Relaxed structures from a DFT study of an O vacancy near the interface of amorphous Al2O3 on amorphous In3GaZn2O8

They can include metastable forms and reference structures, such as a clean host or a free molecule. Learned potentials proposed many of the starting structures, and made any amorphous part.

A periodic cell (Al52Ga10In30O157Zn20), relaxed in HSE06:
269
Lattice="11 0 0 0 11 0 0 0 26.1985" pbc="T T T"
O 0.337 10.078 0.201
O 7.535 9.473 0.285
In 8.25 3.54 0.412
O 5.515 7.219 0.65
Zn 6.92 0.252 0.74
Zn 3.574 0.387 0.712
In 2.583 3.759 0.7
O 9.232 5.188 1.048
O 5.997 3.204 1.137
Ga 5.747 5.336 1.056
In 3.424 7.461 1.11
O 1.293 7.729 1.138
In 9.396 9.097 1.11
In 0.101 6.014 1.45
O 3.874 5.249 1.471
Zn 0.056 2.332 1.639
O 3.283 9.697 1.623
O 9.173 2.239 1.696
O 3.339 2 1.953
Zn 1.351 9.705 1.973
O 1.067 3.897 2.28
O 5.878 0.107 2.415
O 9.517 7.485 2.428
O 0.886 0.739 2.609
O 8.95 10.468 2.65
In 5.404 2.134 2.768
O 6.524 5.677 2.771
Zn 8.488 5.727 2.77
O 3.889 7.418 3.201
In 4.498 9.54 3.292
Ga 2.383 1.449 3.496
Zn 8.923 2.661 3.542
Zn 4.179 5.156 3.452
O 0.644 6.452 3.608
O 0.375 9.383 3.712
Ga 10.408 10.989 3.652
O 7.19 1.925 3.945
O 9.467 4.457 4.018
Ga 10.301 7.699 4.131
O 4.775 3.47 4.199
O 6.225 8.932 4.171
In 7.36 10.69 4.178
O 3.49 0.148 4.298
In 0.696 4.402 4.306
Zn 2.42 7.135 4.475
O 10.069 1.459 4.648
In 6.48 6.905 4.609
O 2.732 5.24 4.826
O 1.832 2.506 4.899
O 8.588 7.09 4.991
Zn 1.511 9.193 5.425
In 6.346 2.837 5.638
O 8.912 10.145 5.59
O 6.88 4.956 5.689
O 10.876 8.037 5.923
Zn 4.375 0.425 6.016
O 6.405 0.462 5.994
In 8.984 4.942 6.048
In 3.142 3.819 6.208
O 5.159 6.913 6.221
O 0.136 4.774 6.282
In 9.183 1.014 6.518
Zn 1.238 1.469 6.542
O 4.535 2.311 6.594
O 8.16 2.912 6.77
In 8.936 8.366 6.834
O 1.273 10.513 6.792
In 3.774 8.18 7.03
Zn 0.376 6.486 7.088
Zn 5.859 5.453 7.298
O 4.344 10.195 7.547
O 10.687 1.827 7.569
O 9.363 6.353 7.64
O 2.139 2.778 7.749
O 1.708 7.668 7.943
O 7.207 8.688 7.913
O 4.18 4.657 8.044
In 6.453 10.697 8
Ga 0.913 9.415 8.204
O 8.354 0.525 8.416
In 4.012 2.473 8.69
O 10.166 9.127 8.795
O 5.958 1.67 8.936
In 7.766 2.747 8.866
O 6.815 4.797 8.913
In 0.377 2.955 9.115
O 4.363 7.929 9.125
Zn 8.637 5.55 9.251
O 9.443 3.795 9.704
Zn 2.208 7.481 9.849
In 6.527 8.056 9.776
O 1.817 9.609 9.817
In 3.958 10.004 9.795
O 3.307 0.967 9.93
In 4.754 5.207 10.013
O 6.061 10.075 10.129
In 9.279 0.084 10.2
O 10.897 1.287 10.399
O 1.77 3.778 10.399
O 8.467 7.164 10.393
Ga 10.103 8.046 10.35
Zn 1.568 0.415 10.655
O 4.564 3.248 10.694
O 0.466 6.91 10.697
Zn 5.925 1.641 10.93
O 7.955 1.671 10.897
O 3.166 6.308 11.055
O 5.961 6.489 11.115
O 9.802 9.503 11.528
Ga 2.945 2.852 11.581
In 9.198 2.959 11.897
In 1.36 5.336 11.876
O 3.704 9.5 11.992
Zn 7.815 6.418 12.155
O 2.112 1.363 12.295
In 4.457 7.455 12.294
O 10.817 3.987 12.468
O 7.947 4.554 12.642
O 5.346 1.194 12.69
O 6.188 8.512 12.759
Zn 5.494 10.303 12.788
O 2.877 4.164 12.858
O 10.025 1.409 13.321
Ga 9.896 8.963 13.312
O 8.667 7.583 13.517
Ga 0.849 1.457 13.592
In 2.451 9.431 13.65
O 0.599 8.392 13.759
O 0.842 5.679 14.027
O 3.385 7.517 14.013
Ga 5.898 2.009 14.213
Al 10.937 4.214 14.194
O 5.659 3.856 14.253
Al 7.487 4.202 14.305
Zn 3.834 4.463 14.4
O 7.701 2.406 14.463
O 1.361 10.964 14.546
In 7.108 8.52 14.612
O 6.342 10.471 14.687
O 0.938 2.883 14.753
O 9.403 9.937 14.831
Al 0.721 7.097 14.968
O 9.442 4.468 15.115
In 9.146 1.085 15.221
O 7.262 5.682 15.383
O 3.051 9.38 15.724
O 5.244 1.575 15.944
O 4.035 5.774 15.92
O 10.179 7.261 15.878
Al 3.62 7.633 15.858
Al 8.949 5.972 15.979
O 5.605 7.682 15.961
O 1.903 6.884 16.224
Al 6.144 0.07 16.308
O 3.005 3.536 16.292
Al 9.747 8.972 16.313
Al 1.815 10.536 16.253
Al 5.748 5.864 16.416
Al 1.216 2.651 16.519
O 8.058 8.485 16.633
O 10.379 2.075 16.699
Al 2.365 5.201 16.707
O 7.825 0.418 16.798
O 2.046 1.149 16.879
O 0.276 9.736 16.926
Al 4.535 2.877 16.963
O 0.641 4.334 17.035
O 5.719 4.194 17.243
Al 9.763 3.611 17.367
O 5.484 9.858 17.404
Al 6.516 8.286 17.501
O 8.877 5.196 17.572
O 8.029 2.917 17.822
O 3.829 7.766 17.87
O 6.599 6.425 17.98
Al 7.249 4.482 18.128
O 2.574 10.28 18.221
Al 7.901 1.263 18.342
Al 4.064 9.421 18.339
O 4.187 2.053 18.46
O 2.523 5.326 18.459
Al 2.526 1.155 18.71
Al 0.815 9.651 18.665
O 1.414 2.602 18.792
Al 2.674 6.988 18.95
Al 1.072 4.401 19.077
O 6.45 0.653 19.163
O 10.191 3.531 19.172
O 1.3 8.035 19.162
O 6.785 8.572 19.255
O 10.128 9.132 19.263
O 9.309 0.925 19.362
O 0.018 5.796 19.445
Al 10.868 1.888 19.523
O 0.764 0.24 19.552
Al 7.182 6.843 19.703
O 7.468 4.785 19.883
Al 9.41 5.082 19.935
Al 10.634 7.48 19.906
Al 5.053 1.595 19.973
O 8.896 6.85 20.031
O 4.497 9.411 20.135
Al 6.344 10.044 20.278
Al 9.452 10.393 20.251
O 3.318 0.932 20.404
O 3.395 6.826 20.55
O 1.799 4.356 20.905
O 5.898 6.442 20.885
O 5.875 2.89 20.98
O 7.939 10.254 21.052
O 0.418 1.941 21.264
Al 6.102 4.689 21.334
Al 4.788 7.82 21.291
Al 0.922 0.225 21.45
O 5.538 0.424 21.379
O 2.051 9.862 21.548
Al 3.762 10.535 21.467
O 9.81 4.679 21.621
Al 2.902 5.543 21.644
O 0.114 7.477 21.62
O 10.379 10.441 21.726
O 6.121 8.849 21.963
Al 1.324 3.145 22.09
O 4.32 4.631 22.229
Al 6.475 1.735 22.313
Al 1.662 8.194 22.389
Al 0.065 5.803 22.513
O 3.585 8.292 22.59
Al 7.51 9.63 22.64
O 8.133 2.35 22.699
O 7.144 4.902 22.845
O 1.836 6.34 22.801
O 2.718 2.471 23.016
Al 8.798 4.172 22.988
O 0.588 4.084 23.346
O 3.94 10.957 23.277
O 0.975 0.452 23.413
Al 10.401 10.027 23.418
O 6.975 0.124 23.548
Al 4.098 3.452 23.533
O 8.922 8.941 23.46
O 5.543 2.44 23.694
O 9.745 5.932 23.74
Al 2.604 0.9 23.847
O 0.695 8.84 23.855
O 4.952 6.46 24.134
Al 6.504 5.797 24.25
Al 4.085 7.926 24.222
Al 8.543 1.577 24.257
Al 5.367 10.826 24.321
Al 9.186 7.424 24.409
O 9.794 0.351 24.549
O 9.319 3.398 24.609
O 7.495 7.156 24.848
O 5.329 9.13 24.82
Al 0.062 3.836 24.987
Al 0.496 0.604 25.342
O 3.978 3.417 25.326
O 2.755 8.043 25.346
O 2.311 0.656 25.519
O 7.439 1.822 25.637
Al 5.665 2.613 25.585
O 6.572 4.663 25.608
Al 0.962 8.429 25.62
O 5.174 0.785 25.811
O 10.201 7.808 25.786
Al 6.488 8.243 25.831
O 0.401 2.311 25.865
O 1.005 4.926 26.009

A periodic cell (Al52Ga10In30O157Zn20), relaxed in HSE06:
269
Lattice="11 0 0 0 11 0 0 0 26.1985" pbc="T T T"
O 7.553 9.482 0.248
O 0.303 10.088 0.186
In 8.227 3.523 0.416
O 5.511 7.197 0.628
Zn 3.591 0.332 0.68
Zn 6.91 0.256 0.696
In 2.583 3.696 0.737
O 9.099 5.223 1.031
O 6.008 3.194 1.144
Ga 5.742 5.319 1.052
O 1.314 7.799 1.137
In 9.407 9.199 1.101
In 3.429 7.458 1.154
In 10.905 6.226 1.279
O 3.852 5.242 1.458
Zn 0.056 2.166 1.624
O 3.323 9.658 1.622
O 9.188 2.229 1.669
O 3.427 1.928 1.868
Zn 1.387 9.712 2.006
O 5.945 0.073 2.392
O 9.413 7.569 2.38
O 1.34 3.377 2.488
O 0.91 0.623 2.647
O 8.983 10.507 2.687
In 5.401 2.079 2.762
O 6.503 5.649 2.768
Zn 8.472 5.688 2.814
O 4.035 7.425 3.226
In 4.526 9.619 3.302
Ga 2.328 1.636 3.41
Zn 4.131 5.076 3.412
O 0.427 6.254 3.361
Zn 8.943 2.587 3.527
O 0.391 9.287 3.717
Ga 10.442 10.905 3.747
O 7.188 1.919 3.942
O 9.414 4.384 4.027
Ga 10.313 7.608 4.053
O 3.566 0.293 4.227
O 4.747 3.43 4.173
O 6.217 8.973 4.249
In 7.386 10.698 4.182
In 0.671 4.393 4.258
In 6.423 6.916 4.543
O 10.101 1.434 4.666
O 2.712 5.271 4.811
O 8.552 7.046 4.939
Zn 3.039 7.183 4.864
O 1.839 2.492 4.983
Zn 1.501 9.053 5.406
In 6.349 2.862 5.615
O 8.96 10.141 5.584
O 6.833 4.986 5.695
O 10.872 7.932 5.856
Zn 4.38 0.494 5.977
O 6.426 0.49 6.002
In 8.966 4.952 6.026
O 4.979 6.904 6.112
In 3.092 3.818 6.205
O 0.131 4.758 6.258
In 9.191 1.028 6.526
Zn 1.265 1.407 6.548
O 4.554 2.372 6.612
O 1.301 10.44 6.741
O 8.174 2.934 6.762
In 8.925 8.34 6.777
Zn 0.395 6.46 7.08
In 3.809 8.288 7.16
Zn 5.775 5.462 7.258
O 10.731 1.69 7.635
O 9.356 6.363 7.616
O 4.336 10.296 7.574
O 2.135 2.765 7.767
O 7.18 8.678 7.874
O 1.696 7.681 7.963
In 6.45 10.72 7.995
O 4.133 4.708 8.063
Ga 0.908 9.433 8.204
O 8.34 0.543 8.41
In 4.014 2.508 8.697
O 10.162 9.146 8.793
O 5.95 1.692 8.95
In 7.748 2.772 8.854
O 6.788 4.83 8.885
In 0.379 2.955 9.103
Zn 8.619 5.566 9.221
O 4.378 8 9.176
O 9.442 3.812 9.663
In 6.557 8.09 9.786
O 1.827 9.655 9.81
Zn 2.194 7.516 9.873
In 3.973 10.081 9.861
O 3.291 1.034 9.983
In 4.769 5.227 10.023
O 6.088 10.104 10.126
In 9.279 0.1 10.182
Ga 10.107 8.062 10.346
O 1.775 3.776 10.396
O 8.475 7.174 10.381
O 10.867 1.334 10.454
Zn 1.536 0.44 10.67
O 4.582 3.276 10.704
O 0.469 6.933 10.715
Zn 5.942 1.693 10.95
O 7.956 1.692 10.887
O 3.175 6.335 11.056
O 5.974 6.517 11.115
O 9.802 9.52 11.523
Ga 2.952 2.833 11.569
In 9.227 2.956 11.873
In 1.381 5.337 11.866
O 3.712 9.53 12.008
Zn 7.832 6.412 12.145
O 2.107 1.359 12.314
In 4.468 7.481 12.294
O 10.823 4.009 12.451
O 7.949 4.547 12.617
O 5.349 1.218 12.701
O 2.887 4.155 12.847
O 6.195 8.541 12.757
Zn 5.508 10.331 12.82
O 10.025 1.426 13.334
Ga 9.9 8.973 13.306
O 8.672 7.59 13.504
Ga 0.847 1.464 13.608
In 2.453 9.45 13.663
O 0.605 8.404 13.756
O 0.861 5.687 14.021
O 3.394 7.535 14.013
Ga 5.898 2.041 14.222
Al 10.941 4.229 14.175
O 5.668 3.885 14.254
Al 7.51 4.218 14.293
Zn 3.837 4.48 14.389
O 7.7 2.422 14.477
In 7.115 8.52 14.611
O 1.359 10.975 14.566
O 6.349 10.472 14.698
O 0.937 2.902 14.752
O 9.406 9.943 14.829
Al 0.729 7.104 14.961
O 9.435 4.494 15.067
In 9.142 1.095 15.225
O 7.266 5.702 15.37
O 3.054 9.39 15.734
O 5.244 1.585 15.947
O 4.038 5.781 15.92
O 10.185 7.269 15.868
Al 3.624 7.64 15.861
Al 8.955 5.979 15.963
O 5.608 7.689 15.963
O 1.906 6.891 16.224
Al 6.146 0.079 16.313
O 3.004 3.544 16.296
Al 9.753 8.977 16.309
Al 1.817 10.544 16.27
Al 5.756 5.868 16.408
Al 1.214 2.664 16.513
O 8.064 8.491 16.631
O 10.378 2.089 16.699
Al 2.368 5.209 16.714
O 7.827 0.426 16.802
O 2.038 1.162 16.892
O 0.277 9.741 16.935
Al 4.536 2.889 16.965
O 0.64 4.338 17.05
O 5.727 4.201 17.24
Al 9.768 3.612 17.394
O 5.487 9.863 17.407
Al 6.523 8.291 17.501
O 8.881 5.194 17.55
O 8.033 2.921 17.837
O 3.831 7.77 17.876
O 6.61 6.428 17.979
Al 7.257 4.492 18.126
O 2.574 10.286 18.223
Al 7.904 1.267 18.348
Al 4.066 9.425 18.34
O 4.19 2.062 18.46
O 2.525 5.331 18.468
Al 2.528 1.166 18.716
Al 0.818 9.653 18.673
O 1.417 2.609 18.82
Al 2.681 6.993 18.962
Al 1.075 4.407 19.089
O 6.453 0.652 19.162
O 10.189 3.535 19.191
O 1.306 8.038 19.174
O 6.795 8.574 19.255
O 10.132 9.128 19.268
O 9.313 0.927 19.367
Al 10.871 1.892 19.54
O 0.015 5.798 19.453
O 0.764 0.243 19.561
Al 7.19 6.847 19.705
O 7.482 4.791 19.884
Al 10.641 7.48 19.919
Al 5.057 1.596 19.969
Al 9.417 5.082 19.966
O 8.901 6.851 20.056
O 4.503 9.409 20.136
Al 9.454 10.393 20.248
Al 6.349 10.044 20.28
O 3.329 0.929 20.4
O 3.396 6.827 20.564
O 1.783 4.369 20.933
O 5.901 6.442 20.881
O 5.881 2.896 20.969
O 7.946 10.247 21.054
O 0.411 1.946 21.28
Al 6.107 4.691 21.332
Al 4.793 7.818 21.302
O 5.549 0.428 21.377
Al 0.921 0.228 21.458
O 2.052 9.865 21.547
Al 3.765 10.531 21.462
O 9.836 4.668 21.646
O 0.127 7.471 21.634
Al 2.905 5.545 21.66
O 10.38 10.432 21.724
O 6.126 8.849 21.965
Al 1.315 3.148 22.114
O 4.322 4.623 22.226
Al 6.475 1.746 22.302
Al 1.675 8.197 22.394
Al 0.084 5.799 22.538
O 3.589 8.306 22.594
Al 7.519 9.621 22.641
O 8.135 2.351 22.693
O 7.157 4.902 22.837
O 1.85 6.347 22.826
O 2.722 2.458 23.007
Al 8.804 4.16 22.999
O 3.953 10.951 23.265
O 0.979 0.458 23.4
O 0.621 4.089 23.401
Al 10.393 10.01 23.407
O 6.997 0.123 23.546
Al 4.092 3.445 23.53
O 8.925 8.919 23.47
O 5.543 2.441 23.684
Al 2.616 0.887 23.838
O 9.76 5.923 23.759
O 0.703 8.852 23.861
O 4.965 6.47 24.085
Al 8.526 1.551 24.242
Al 6.502 5.786 24.242
Al 4.098 7.929 24.224
Al 5.381 10.82 24.306
Al 9.191 7.407 24.426
O 9.789 0.337 24.525
O 9.321 3.383 24.616
O 5.348 9.127 24.816
O 7.505 7.131 24.864
Al 0.054 3.801 25.025
Al 0.5 0.581 25.302
O 3.953 3.405 25.32
O 2.773 8.036 25.351
O 2.313 0.583 25.497
O 7.435 1.816 25.625
Al 5.657 2.63 25.579
O 6.517 4.623 25.574
Al 1.002 8.471 25.621
O 5.179 0.783 25.786
O 10.238 7.768 25.805
Al 6.5 8.232 25.835
O 0.422 2.265 25.856
O 0.912 4.844 26.176
